Relaxed crystal structures

SnV3O8 (P1), relaxed in r2SCAN+U:
{"group": "P1", "cell": {"a": 4.534, "b": 4.988, "c": 5.494, "alpha": 89.26, "beta": 89.34, "gamma": 89.15}, "sites": [["Sn", "1a", 0, 0, 0], ["V", "1a", 0.021, 0.5216, 0.346], ["V", "1a", 0.5043, 0.0197, 0.5032], ["V", "1a", 0.5152, 0.4917, 0.8309], ["O", "1a", 0.2299, 0.6506, 0.0481], ["O", "1a", 0.2344, 0.1705, 0.297], ["O", "1a", 0.2639, 0.6719, 0.5398], ["O", "1a", 0.2798, 0.1882, 0.7733], ["O", "1a", 0.7086, 0.8364, 0.7685], ["O", "1a", 0.7274, 0.3363, 0.5408], ["O", "1a", 0.7616, 0.3553, 0.0416], ["O", "1a", 0.7722, 0.8322, 0.2907]]}

V2O5 (Pmmn), relaxed in HSEsol:
{"group": "Pmmn", "origin": 2, "cell": {"a": 3.524, "b": 11.309, "c": 4.451}, "sites": [["V", "4e", 0.25, 0.1008, 0.1124], ["O", "2a", 0.25, 0.25, 0.0034], ["O", "4e", 0.25, 0.1037, 0.4599], ["O", "4e", 0.25, 0.5684, 0.9916]]}

SnV6O12 (R-3), relaxed in r2SCAN+U:
{"group": "R-3", "cell": {"a": 8.962, "c": 8.237}, "sites": [["Sn", "3a", 0, 0, 0], ["V", "18f", 0.0355, 0.7863, 0.6434], ["O", "18f", 0.0208, 0.8136, 0.8786], ["O", "18f", 0.0293, 0.8186, 0.3866]]}

SnV2O6 (C2/m), relaxed in r2SCAN+U:
{"group": "C2/m", "cell": {"a": 4.852, "b": 8.682, "c": 4.478, "beta": 91.07}, "sites": [["Sn", "2a", 0, 0, 0], ["V", "4h", 0, 0.3396, 0.5], ["O", "4i", 0.3442, 0, 0.7383], ["O", "8j", 0.1818, 0.1715, 0.2665]]}
